Relaxed structures: Pm-3m VRh3(100) on P63mc GaN(11-20)

2 cells of VRh3(100) on 1 of GaN(11-20), with [01-1] along [0001]; the film is strained by +3.4% and −2.8% in the plane and −0.2% along its normal. The learned potential PET-MAD placed the film on the substrate, for up to three pairs of terminations. DFT then relaxed up to 6 Å on each side of the interface, with the rest of the substrate held and the rest of the film rigid, and the same atoms of each slab alone.

The interface (24 Ga, 24 N, 24 Rh and 8 V atoms), relaxed in r2SCAN+rVV10:
80
Lattice="5.1828 0 0 0 5.512 0 0 0 46.08" pbc="T T F"
N 3.25 0.934 6.752
N 0.658 4.575 6.753
Ga 5.057 0.725 6.981
Ga 2.465 4.783 6.979
N 0.642 1.835 8.339
Ga 2.592 1.857 8.301
N 3.233 3.675 8.339
Ga 5.181 3.653 8.3
N 3.223 0.927 9.929
N 0.632 4.583 9.929
Ga 5.177 0.911 9.957
Ga 2.586 4.6 9.957
N 0.639 1.837 11.524
Ga 2.591 1.837 11.524
Ga 0 3.675 11.524
N 3.23 3.675 11.524
Ga 0 0.919 13.115
N 3.23 0.919 13.115
N 0.639 4.593 13.115
Ga 2.591 4.593 13.115
N 0.639 1.837 14.706
Ga 2.591 1.837 14.706
Ga 0 3.675 14.706
N 3.23 3.675 14.706
Ga 0 0.919 16.297
N 3.23 0.919 16.297
N 0.639 4.593 16.297
Ga 2.591 4.593 16.297
N 0.639 1.837 17.888
Ga 2.591 1.837 17.888
Ga 0 3.675 17.888
N 3.23 3.675 17.888
Ga 0 0.917 19.476
N 3.232 0.918 19.472
N 0.64 4.594 19.472
Ga 2.591 4.595 19.476
N 0.643 1.84 21.063
Ga 2.591 1.841 21.058
N 3.234 3.672 21.063
Ga 5.182 3.671 21.058
N 3.248 0.902 22.622
N 0.656 4.61 22.622
Ga 0.007 0.92 22.656
Ga 2.598 4.592 22.656
N 0.654 1.886 24.203
N 3.246 3.626 24.202
Ga 2.675 1.737 24.262
Ga 0.083 3.774 24.262
V 0.568 1.47 26.023
V 3.159 4.041 26.023
Rh 3.215 0.806 26.402
Rh 0.625 4.706 26.402
Rh 1.906 2.744 27.928
Rh 4.497 2.769 27.925
Rh 4.518 0.008 28.515
Rh 1.926 5.506 28.516
Rh 3.22 1.594 30.043
Rh 0.629 3.919 30.043
V 0.628 1.411 30.104
V 3.219 4.103 30.104
Rh 1.924 0.001 31.973
Rh 4.516 0.001 31.973
Rh 1.924 2.757 31.973
Rh 4.516 2.757 31.973
V 0.628 1.379 33.855
Rh 3.22 1.379 33.855
Rh 0.628 4.135 33.855
V 3.22 4.135 33.855
Rh 1.923 0.001 35.689
Rh 1.922 2.754 35.69
Rh 4.514 2.757 35.689
Rh 4.513 5.51 35.69
Rh 3.219 1.376 37.564
Rh 0.628 4.132 37.564
V 0.63 1.383 37.658
V 3.221 4.139 37.658
Rh 4.518 0.001 39.337
Rh 1.927 2.757 39.337
Rh 4.518 2.754 39.337
Rh 1.926 5.51 39.337

The slab of P63mc GaN(11-20) alone (24 Ga and 24 N atoms), relaxed in r2SCAN+rVV10:
48
Lattice="5.1828 0 0 0 5.512 0 0 0 30.72" pbc="T T F"
N 3.25 0.934 6.612
N 0.658 4.575 6.613
Ga 5.057 0.725 6.84
Ga 2.465 4.783 6.838
N 0.642 1.835 8.199
Ga 2.592 1.857 8.161
N 3.233 3.675 8.199
Ga 5.181 3.653 8.16
N 3.223 0.927 9.788
Ga 5.177 0.911 9.816
N 0.632 4.583 9.788
Ga 2.586 4.6 9.816
N 0.639 1.837 11.383
Ga 2.591 1.837 11.383
Ga 0 3.675 11.383
N 3.23 3.675 11.383
Ga 0 0.919 12.974
N 3.23 0.919 12.974
N 0.639 4.593 12.974
Ga 2.591 4.593 12.974
N 0.639 1.837 14.565
Ga 2.591 1.837 14.565
Ga 0 3.675 14.565
N 3.23 3.675 14.565
Ga 0 0.919 16.157
N 3.23 0.919 16.157
N 0.639 4.593 16.157
Ga 2.591 4.593 16.157
N 0.639 1.837 17.748
Ga 2.591 1.837 17.748
Ga 0 3.675 17.748
N 3.23 3.675 17.748
Ga 0.002 0.919 19.339
N 3.233 0.917 19.333
N 0.641 4.596 19.333
Ga 2.593 4.593 19.339
N 0.637 1.829 20.926
Ga 2.59 1.844 20.907
N 3.228 3.683 20.926
Ga 5.181 3.669 20.907
N 3.239 0.916 22.52
N 0.648 4.597 22.52
Ga 0.004 0.903 22.56
Ga 2.595 4.61 22.56
Ga 2.47 2.021 23.89
Ga 5.062 3.492 23.89
N 0.661 1.827 24.103
N 3.253 3.686 24.103

The strained slab of Pm-3m VRh3(100) alone (24 Rh and 8 V atoms), relaxed in r2SCAN+rVV10:
32
Lattice="5.1828 0 0 0 5.512 0 0 0 26.88" pbc="T T F"
Rh 3.222 1.113 6.902
Rh 0.635 4.397 6.902
V 0.637 1.292 7.197
V 3.227 4.22 7.196
Rh 1.931 2.756 8.707
Rh 4.522 2.755 8.704
Rh 1.93 5.511 8.92
Rh 4.521 5.511 8.918
Rh 3.227 1.427 10.718
Rh 0.635 4.083 10.718
V 0.635 1.437 10.788
V 3.227 4.078 10.789
Rh 1.931 0 12.592
Rh 4.522 0 12.592
Rh 1.931 2.756 12.592
Rh 4.522 2.756 12.592
V 0.635 1.378 14.473
Rh 3.226 1.378 14.473
Rh 0.635 4.134 14.473
V 3.226 4.134 14.473
Rh 1.929 0 16.307
Rh 1.928 2.753 16.309
Rh 4.521 2.756 16.307
Rh 4.52 5.509 16.309
Rh 3.226 1.375 18.183
Rh 0.634 4.131 18.183
V 0.636 1.381 18.276
V 3.228 4.138 18.276
Rh 4.525 0 19.955
Rh 1.933 2.756 19.955
Rh 4.524 2.753 19.956
Rh 1.933 5.509 19.956

The interface (24 Ga, 24 N, 24 Rh and 8 V atoms), relaxed in r2SCAN+rVV10:
80
Lattice="5.1828 0 0 0 5.512 0 0 0 46.08" pbc="T T F"
N 3.25 0.934 6.729
N 0.658 4.575 6.73
Ga 5.057 0.725 6.958
Ga 2.465 4.783 6.956
N 0.642 1.835 8.317
Ga 2.592 1.857 8.278
N 3.233 3.675 8.316
Ga 5.181 3.653 8.277
N 3.223 0.927 9.906
Ga 5.177 0.911 9.934
N 0.632 4.583 9.906
Ga 2.586 4.6 9.934
N 0.639 1.837 11.501
Ga 2.591 1.837 11.501
Ga 0 3.675 11.501
N 3.23 3.675 11.501
Ga 0 0.919 13.092
N 3.23 0.919 13.092
N 0.639 4.593 13.092
Ga 2.591 4.593 13.092
N 0.639 1.837 14.683
Ga 2.591 1.837 14.683
Ga 0 3.675 14.683
N 3.23 3.675 14.683
Ga 0 0.919 16.274
N 3.23 0.919 16.274
N 0.639 4.593 16.274
Ga 2.591 4.593 16.274
N 0.639 1.837 17.865
Ga 2.591 1.837 17.865
Ga 0 3.675 17.865
N 3.23 3.675 17.865
N 3.231 0.914 19.448
Ga -0.001 0.913 19.451
N 0.64 4.591 19.451
Ga 2.591 4.592 19.453
N 0.639 1.826 21.043
Ga 2.588 1.84 21.027
N 3.231 3.671 21.042
Ga 5.18 3.658 21.029
Ga 0 0.886 22.637
N 3.247 0.903 22.6
N 0.655 4.587 22.606
Ga 2.59 4.602 22.638
Ga 2.599 1.845 24.141
Ga 0.007 3.63 24.148
N 0.677 1.829 24.161
N 3.273 3.661 24.161
Rh 0.879 1.416 26.224
Rh 3.422 4.117 26.221
Rh 3.499 1.394 26.393
Rh 0.877 4.199 26.387
V 2.182 2.729 28.001
V 4.781 5.484 28.037
Rh 2.202 0.063 28.115
Rh 4.781 2.821 28.121
Rh 0.899 1.418 29.996
Rh 3.49 1.42 30.006
Rh 0.902 4.175 30.003
Rh 3.494 4.171 30.002
Rh 2.197 0.033 31.839
V 4.789 0.033 31.839
V 2.197 2.789 31.839
Rh 4.789 2.789 31.839
Rh 0.902 1.411 33.72
Rh 3.493 1.411 33.72
Rh 0.902 4.167 33.72
Rh 3.493 4.167 33.72
V 4.791 0.037 35.518
V 2.199 2.793 35.518
Rh 2.197 0.03 35.595
Rh 4.788 2.786 35.595
Rh 0.901 1.408 37.492
Rh 3.493 1.407 37.491
Rh 0.901 4.163 37.491
Rh 3.492 4.164 37.492
V 4.796 0.036 39.163
V 2.205 2.792 39.163
Rh 2.192 0.029 39.375
Rh 4.783 2.785 39.375

The strained slab of Pm-3m VRh3(100) alone (24 Rh and 8 V atoms), relaxed in r2SCAN+rVV10:
32
Lattice="5.1828 0 0 0 5.512 0 0 0 26.88" pbc="T T F"
Rh 0.891 1.377 6.908
Rh 3.483 1.377 6.908
Rh 0.891 4.133 6.908
Rh 3.483 4.133 6.908
V 2.187 2.755 8.544
V 4.779 5.511 8.544
Rh 4.778 2.755 8.71
Rh 2.187 5.511 8.71
Rh 0.891 1.377 10.574
Rh 3.483 1.377 10.574
Rh 0.891 4.133 10.574
Rh 3.483 4.133 10.574
V 2.187 2.755 12.412
Rh 4.778 2.755 12.412
Rh 2.187 5.511 12.412
V 4.778 5.511 12.412
Rh 0.891 1.377 14.294
Rh 3.483 1.377 14.294
Rh 0.891 4.133 14.294
Rh 3.483 4.133 14.294
V 4.78 0.003 16.091
V 2.189 2.759 16.091
Rh 4.778 2.752 16.169
Rh 2.187 5.508 16.169
Rh 0.89 1.375 18.066
Rh 3.482 1.374 18.064
Rh 0.891 4.13 18.064
Rh 3.482 4.131 18.066
V 4.786 0.003 19.736
V 2.194 2.758 19.736
Rh 4.772 2.751 19.949
Rh 2.181 5.507 19.949
